Relaxed point defects in CaGeO3 (I41/a)

Each is one defect in a periodic cell, named by the atoms that it adds and removes. Nearby atoms may have rearranged, and its site needn't be the most stable one. Unless it was free, the lattice is the bulk crystal's, which may come from another functional.

La in place of one Ca atom (Ca15Ge16LaO48, charge -1), loosely relaxed in r2SCAN:
80
Lattice="6.2597 -6.2597 6.1817 6.2597 6.2597 6.1817 -6.2597 -6.2597 6.1817" pbc="T T T"
O -0.347 -0.846 2.041
Ca 1.581 0.008 3.03
Ge 3.137 -3.17 3.155
O 1.297 -2.631 3.49
O 3.586 1.015 3.713
Ge 0 -3.127 4.619
O 3.689 -2.657 4.894
O 1.771 -0.513 5.361
O 0.523 -4.408 5.757
O -0.525 -1.844 5.754
O 5.367 2.117 5.774
Ge -0.068 -6.198 6.128
Ge -2.958 -4.658 6.131
Ge 2.96 -1.595 6.134
Ge 0.076 -0.054 6.118
Ca 6.22 0.028 6.142
Ca 3.164 -4.701 6.216
Ca 3.125 1.55 6.153
O 5.438 -4.22 6.581
O 1.696 -6.582 6.853
O -4.085 -5.783 6.862
O 4.088 -0.467 6.863
O -2.281 -3.457 7.21
O 2.283 -2.795 7.215
Ge 6.263 -3.125 7.682
Ca 6.262 3.133 7.693
Ca 0.002 -3.124 7.753
O -0.565 -5.655 7.889
O 0.57 -0.591 7.882
O 6.609 0.851 8.226
O -2.807 -7.673 8.603
O 3.591 -5.292 8.587
O 2.808 1.423 8.598
O 7.356 -3.937 8.827
O 5.169 -2.312 8.826
O 1.404 -8.729 9.083
Ge -1.603 -6.423 9.161
Ca 4.681 0.002 9.213
Ge 1.605 0.173 9.157
Ge 3.121 -9.341 9.33
Ge 4.698 -6.447 9.297
Ca 1.557 -6.292 9.296
Ca 3.07 -3.162 9.283
Ca -3.065 -3.088 9.281
Ge 7.821 0.191 9.303
O 1.013 -4.03 9.679
O -1.007 -2.219 9.679
O 4.962 2.634 9.673
O 2.677 -1.004 9.891
O 3.558 -7.616 10.035
O 8.96 1.363 10.039
O -0.416 -7.081 10.255
O 5.766 -5.724 10.554
O 6.751 -0.53 10.559
Ca 0.002 -9.385 10.848
Ge 0.004 -3.124 10.818
La 6.263 -3.123 10.846
O 2.574 -9.855 11.07
O 3.922 -3.539 11.368
O 8.604 -2.708 11.365
O 4.49 0.504 11.555
O 2.124 -5.79 11.742
O 10.401 -0.46 11.742
O 0.902 -2.108 11.957
Ca 3.143 -1.542 12.343
Ca 0.045 -0.02 12.322
Ca 3.102 -7.809 12.396
Ge 3.305 -4.741 12.488
O 7.026 -4.655 12.526
Ge 9.22 -1.509 12.487
O 5.52 -1.606 12.563
O 0.828 -8.292 12.761
O 4.574 -5.924 13.033
O 2.588 -3.682 13.757
O 9.936 -2.57 13.754
Ge 6.259 -3.136 14.012
O 2.672 -7.219 14.77
O 4.852 -3.779 15.275
Ca 4.704 -6.217 15.479
O 6.679 -5.429 16.435

La in place of one Ca atom (Ca31Ge32LaO96, charge +1), relaxed in r2SCAN:
160
Lattice="0 0 12.3633 12.5193 0 0 0 12.5193 0" pbc="T T T"
Ca 9.412 1.569 0.021
Ca 3.107 4.691 0.021
Ge 6.258 6.262 0.003
Ge 6.261 12.517 0.003
Ge 3.313 7.804 0.086
Ge 9.206 10.975 0.086
O 11.658 2.07 0.366
O 0.862 4.189 0.366
O 6.779 8.087 0.431
O 5.74 10.692 0.432
O 2.143 0.472 0.648
O 10.376 5.788 0.648
O 4.517 6.58 0.71
O 8.002 12.199 0.71
O 3.983 2.755 0.977
O 8.537 3.505 0.977
O 2.57 8.855 1.372
O 9.95 9.924 1.371
Ge 0 3.13 1.467
Ca 0 9.389 1.518
Ge 6.26 9.389 1.548
Ca 6.26 3.13 1.563
O 5.733 0.559 1.727
O 6.787 5.7 1.727
O 0.366 7.097 2.11
O 12.153 11.682 2.11
O 9.057 7.657 2.384
O 3.463 11.122 2.384
O 9.883 1.016 2.466
O 2.637 5.243 2.466
O 1.055 2.276 2.631
O 11.465 3.984 2.631
O 4.959 8.862 2.668
O 7.56 9.917 2.667
Ca 10.935 6.272 3.036
Ge 7.836 6.449 3.005
Ge 4.683 12.33 3.006
Ca 1.585 12.507 3.037
Ca 7.819 0.036 3.123
Ca 3.187 3.108 3.069
Ca 9.332 3.151 3.069
Ca 4.701 6.224 3.123
Ge 3.136 9.383 3.088
Ge 9.384 9.397 3.088
Ge 1.584 6.443 3.173
Ge 10.935 12.337 3.173
O 7.299 2.27 3.491
O 5.22 3.99 3.492
O 11.216 8.866 3.515
O 1.303 9.914 3.515
O 3.598 0.974 3.738
O 8.921 5.285 3.737
O 2.801 7.642 3.797
O 9.718 11.137 3.796
O 6.628 7.106 4.08
O 5.892 11.674 4.08
O 12.007 0.567 4.464
O 0.512 5.693 4.464
La 0 3.13 4.592
Ge 6.26 3.13 4.641
Ge 0 9.39 4.628
Ca 6.26 9.39 4.664
O 8.835 8.866 4.812
O 3.685 9.914 4.812
O 10.203 2.761 5.194
O 2.316 3.498 5.195
O 8.399 0.475 5.535
O 4.12 5.785 5.536
O 10.782 6.577 5.483
O 1.738 12.202 5.484
O 0.524 8.089 5.748
O 11.996 10.69 5.748
O 5.406 2.08 5.783
O 7.114 4.18 5.784
Ge 9.571 7.812 6.095
Ge 2.948 10.967 6.096
Ca 3.203 1.555 6.169
Ca 9.318 4.704 6.169
Ca 6.258 6.269 6.187
Ge 12.515 6.293 6.198
Ca 3.175 7.835 6.218
Ca 9.344 10.944 6.218
Ge 0.004 12.487 6.198
Ca 6.262 12.51 6.187
Ge 9.553 1.538 6.286
Ge 2.966 4.721 6.287
O 5.4 8.347 6.583
O 7.119 10.433 6.583
O 0.519 1.827 6.661
O 11.999 4.432 6.662
O 8.401 6.742 6.827
O 4.119 12.037 6.827
O 10.784 0.33 6.88
O 1.735 5.929 6.88
O 10.241 9.02 7.164
O 2.279 9.759 7.165
O 8.833 2.613 7.551
O 3.687 3.647 7.551
Ca 6.26 3.13 7.708
Ge 6.259 9.39 7.731
Ge -0.001 3.13 7.791
Ca 0 9.39 7.76
O 11.994 6.831 7.912
O 0.526 11.949 7.912
O 6.631 0.848 8.286
O 5.888 5.413 8.286
O 2.808 1.39 8.571
O 9.711 4.87 8.571
O 3.603 7.241 8.623
O 8.916 11.539 8.623
O 11.206 2.599 8.869
O 1.314 3.66 8.868
O 7.306 8.533 8.875
O 5.213 10.247 8.875
Ge 1.589 0.178 9.189
Ge 10.93 6.081 9.188
Ca 7.814 6.305 9.246
Ca 4.706 12.474 9.247
Ge 3.141 3.124 9.286
Ge 9.378 3.135 9.286
Ca 1.564 6.3 9.317
Ca 3.132 9.386 9.273
Ca 9.387 9.394 9.272
Ca 10.955 12.479 9.318
Ge 7.84 0.183 9.36
Ge 4.679 6.077 9.36
O 4.961 2.605 9.704
O 7.558 3.655 9.703
O 1.046 8.531 9.675
O 11.473 10.248 9.676
O 9.862 7.251 9.92
O 2.657 11.528 9.92
O 9.059 1.394 9.978
O 3.46 4.866 9.977
O 12.145 5.411 10.25
O 0.375 0.849 10.25
O 5.729 6.819 10.644
O 6.79 11.961 10.644
Ca 0 3.13 10.831
Ge 6.26 3.13 10.824
Ge 0 9.39 10.82
Ca 6.26 9.389 10.796
O 2.574 2.598 11.001
O 9.945 3.663 11.001
O 3.976 9.015 11.379
O 8.543 9.765 11.379
O 4.523 0.319 11.66
O 7.996 5.941 11.66
O 2.143 6.731 11.722
O 10.376 12.048 11.722
O 6.782 1.828 11.939
O 5.738 4.432 11.939
O 11.658 8.348 11.967
O 0.861 10.431 11.967
Ge 3.317 1.537 12.275
Ge 9.202 4.722 12.275
Ca 12.514 6.274 12.349
Ca 9.42 7.836 12.326
Ca 3.099 10.943 12.326
Ca 0.005 12.505 12.349

La in place of one Ca atom (Ca15Ge16LaO48, charge +1), loosely relaxed in HSE06:
80
Lattice="6.2597 -6.2597 6.1817 6.2597 6.2597 6.1817 -6.2597 -6.2597 6.1817" pbc="T T T"
O -0.366 -0.836 2.108
Ca 1.582 -0.008 3.036
Ge -3.123 -3.133 3.096
Ge 3.124 -3.135 3.096
O 1.298 -2.614 3.513
O 3.599 0.969 3.721
Ge 0.001 -3.134 4.628
O 3.672 -2.601 4.809
O 1.735 -0.317 5.483
O 0.517 -4.434 5.742
O -0.516 -1.834 5.743
O 5.409 2.081 5.778
Ge -2.94 -4.722 6.087
Ge 2.94 -1.547 6.087
Ge -0.003 -6.234 6.192
Ca 3.164 -4.69 6.203
Ge 0.003 -0.033 6.194
Ca 3.205 1.555 6.156
O 5.402 -4.188 6.553
O -4.113 -5.784 6.813
O 4.114 -0.485 6.813
O 1.735 -6.596 6.875
O -2.278 -3.507 7.146
O 2.278 -2.761 7.147
O 3.678 3.654 7.55
Ca 0 -3.134 7.746
Ge 6.259 -3.134 7.659
Ca 6.26 3.125 7.696
O -0.529 -5.703 7.904
O 0.53 -0.565 7.904
O 6.627 0.826 8.29
O -2.797 -7.664 8.565
O 2.798 1.395 8.565
O 3.621 -5.262 8.651
O 7.312 -3.978 8.822
O 5.207 -2.291 8.824
O 1.31 -8.868 8.866
Ge -1.582 -6.452 9.179
Ca -3.071 -3.151 9.245
Ca 3.072 -3.118 9.245
Ca 4.678 -0.003 9.215
Ge 1.582 0.185 9.181
Ca 1.565 -6.222 9.311
Ge 4.681 -6.448 9.356
Ge 7.84 0.178 9.356
O 1.037 -3.992 9.671
O -1.036 -2.276 9.671
O 4.962 2.606 9.695
O 2.661 -0.978 9.902
O 3.47 -7.652 9.971
O 9.049 1.385 9.971
O -0.37 -7.107 10.242
O 5.744 -5.695 10.646
O 6.776 -0.574 10.645
Ca 0.001 -9.394 10.834
Ge 0 -3.135 10.816
La 6.261 -3.135 10.769
O 2.589 -9.928 10.991
O 3.946 -3.505 11.375
O 8.573 -2.766 11.375
O 2.146 -5.792 11.725
O 10.372 -0.477 11.726
O 4.526 0.31 11.663
O 0.852 -2.092 11.959
Ca -0.001 -6.26 12.349
Ca 3.056 -1.564 12.339
Ca 0.002 -0.01 12.35
Ca 3.096 -7.837 12.385
Ge 3.3 -4.727 12.462
Ge 9.219 -1.544 12.462
O 0.858 -8.34 12.735
O 6.767 -4.431 12.834
O 5.751 -1.839 12.834
O 4.524 -5.934 13.057
O 2.584 -3.664 13.732
Ge 6.26 -3.135 13.968
O 2.64 -7.268 14.834
O 4.951 -3.66 15.049
Ca 4.695 -6.306 15.495
O 6.63 -5.42 16.426

La in place of one Ca atom (Ca15Ge16LaO48, charge -1), loosely relaxed in HSE06:
80
Lattice="6.2597 -6.2597 6.1817 6.2597 6.2597 6.1817 -6.2597 -6.2597 6.1817" pbc="T T T"
O -0.347 -0.843 2.044
Ca 1.579 0.014 3.032
Ge 3.146 -3.171 3.156
O 1.298 -2.646 3.489
O 3.583 1.014 3.703
Ge 0 -3.127 4.615
O 3.681 -2.659 4.893
O 1.774 -0.531 5.358
O -0.514 -1.843 5.748
O 0.511 -4.409 5.751
O 5.371 2.118 5.774
Ge -2.957 -4.654 6.131
Ge 2.961 -1.6 6.134
Ge 0.085 -0.053 6.108
Ca 3.119 1.547 6.148
Ca 3.172 -4.704 6.218
O 5.448 -4.216 6.59
O 1.691 -6.585 6.847
O -4.085 -5.779 6.851
O 4.087 -0.471 6.851
O -2.289 -3.45 7.207
O 2.293 -2.802 7.212
Ge 6.262 -3.125 7.698
Ca 6.261 3.133 7.69
Ca 0.003 -3.124 7.754
O -0.572 -5.661 7.884
O 0.577 -0.585 7.875
O 6.609 0.848 8.23
O -2.803 -7.672 8.609
O 3.586 -5.296 8.596
O 2.803 1.424 8.604
O 7.352 -3.928 8.845
O 5.173 -2.322 8.844
O 1.392 -8.744 9.091
Ge -1.605 -6.42 9.16
Ca 4.681 -0.004 9.214
Ge 1.607 0.169 9.156
Ge 3.111 -9.34 9.332
Ge 4.695 -6.45 9.294
Ca 1.554 -6.289 9.295
Ca 3.073 -3.162 9.284
Ca -3.066 -3.088 9.282
Ge 7.824 0.195 9.3
O 1.014 -4.022 9.68
O -1.006 -2.226 9.681
O 4.96 2.649 9.673
O 2.679 -1.003 9.883
O 3.552 -7.616 10.025
O 8.966 1.362 10.03
O -0.416 -7.07 10.252
O 5.756 -5.734 10.549
O 6.76 -0.522 10.557
Ge 0.004 -3.125 10.819
Ca 0.001 -9.384 10.859
La 6.264 -3.126 10.868
O 2.58 -9.856 11.07
O 3.924 -3.539 11.37
O 8.603 -2.705 11.367
O 4.488 0.519 11.553
O 2.129 -5.789 11.754
O 10.397 -0.459 11.754
O 0.897 -2.109 11.957
Ca -0.036 -6.231 12.326
Ca 3.148 -1.539 12.339
Ca 0.042 -0.02 12.323
Ge 6.183 0.058 12.302
Ca 3.095 -7.805 12.397
Ge 3.312 -4.741 12.486
O 7.035 -4.67 12.497
O 5.514 -1.594 12.544
Ge 9.214 -1.507 12.487
O 0.819 -8.296 12.771
O 4.579 -5.92 13.026
O 2.607 -3.687 13.762
O 9.916 -2.564 13.76
Ge 6.26 -3.137 14.021
O 2.675 -7.215 14.779
O 4.863 -3.76 15.281
Ca 4.707 -6.218 15.476
O 6.678 -5.44 16.429

La in place of one Ca atom (Ca15Ge16LaO48, atomic moments summing to 0.8 μB), loosely relaxed in HSE06:
80
Lattice="6.2597 -6.2597 6.1817 6.2597 6.2597 6.1817 -6.2597 -6.2597 6.1817" pbc="T T T"
O -0.356 -0.84 2.082
Ca 1.584 -0.007 3.034
Ge 3.133 -3.158 3.118
O 1.298 -2.625 3.508
O 3.592 0.983 3.717
Ge 0.001 -3.135 4.627
O 3.671 -2.624 4.844
O 1.755 -0.387 5.444
O 0.511 -4.433 5.747
O -0.51 -1.836 5.747
O 5.387 2.095 5.777
Ge -2.949 -4.703 6.107
Ge 2.949 -1.568 6.106
Ge -0.033 -6.239 6.171
Ca 3.166 -4.699 6.208
Ge 0.033 -0.028 6.17
Ca 3.158 1.549 6.166
O 5.42 -4.203 6.558
O -4.103 -5.791 6.834
O 4.104 -0.48 6.833
O 1.725 -6.593 6.859
O -2.282 -3.491 7.171
O 2.282 -2.779 7.172
O 3.68 3.662 7.557
Ca 0 -3.135 7.749
Ge 6.259 -3.135 7.665
Ca 6.26 3.125 7.696
O -0.543 -5.688 7.901
O 0.545 -0.581 7.899
O 6.615 0.829 8.264
O -2.799 -7.67 8.584
O 3.608 -5.274 8.627
O 2.8 1.4 8.584
O 7.329 -3.96 8.823
O 5.192 -2.307 8.823
O 1.363 -8.812 8.958
Ge -1.59 -6.443 9.173
Ca 4.675 -0.002 9.215
Ge 1.591 0.173 9.173
Ge 3.127 -9.373 9.301
Ge 4.691 -6.444 9.331
Ca 1.565 -6.26 9.303
Ca -3.063 -3.133 9.258
Ca 3.068 -3.14 9.259
Ge 7.828 0.176 9.332
O 1.025 -4.01 9.675
O -1.023 -2.259 9.676
O 4.962 2.615 9.691
O 2.668 -0.994 9.898
O 3.516 -7.637 9.998
O 9.003 1.367 9.999
O -0.389 -7.096 10.249
O 5.757 -5.71 10.605
O 6.762 -0.562 10.606
Ca 0.001 -9.395 10.832
Ge 0.001 -3.135 10.819
La 6.255 -3.141 10.79
O 2.588 -9.906 11.026
O 3.935 -3.524 11.37
O 8.585 -2.744 11.37
O 4.505 0.376 11.625
O 2.134 -5.795 11.732
O 10.385 -0.474 11.73
O 0.873 -2.104 11.959
Ca -0.019 -6.25 12.339
Ca 3.102 -1.561 12.347
Ca 0.02 -0.019 12.34
Ca 3.094 -7.83 12.389
Ge 3.298 -4.736 12.47
Ge 9.225 -1.534 12.473
O 0.84 -8.326 12.742
O 6.85 -4.519 12.726
O 5.673 -1.751 12.726
O 4.534 -5.938 13.042
O 2.581 -3.675 13.739
Ge 6.259 -3.136 13.974
O 2.651 -7.256 14.811
O 4.896 -3.72 15.141
Ca 4.697 -6.269 15.484
O 6.65 -5.435 16.432
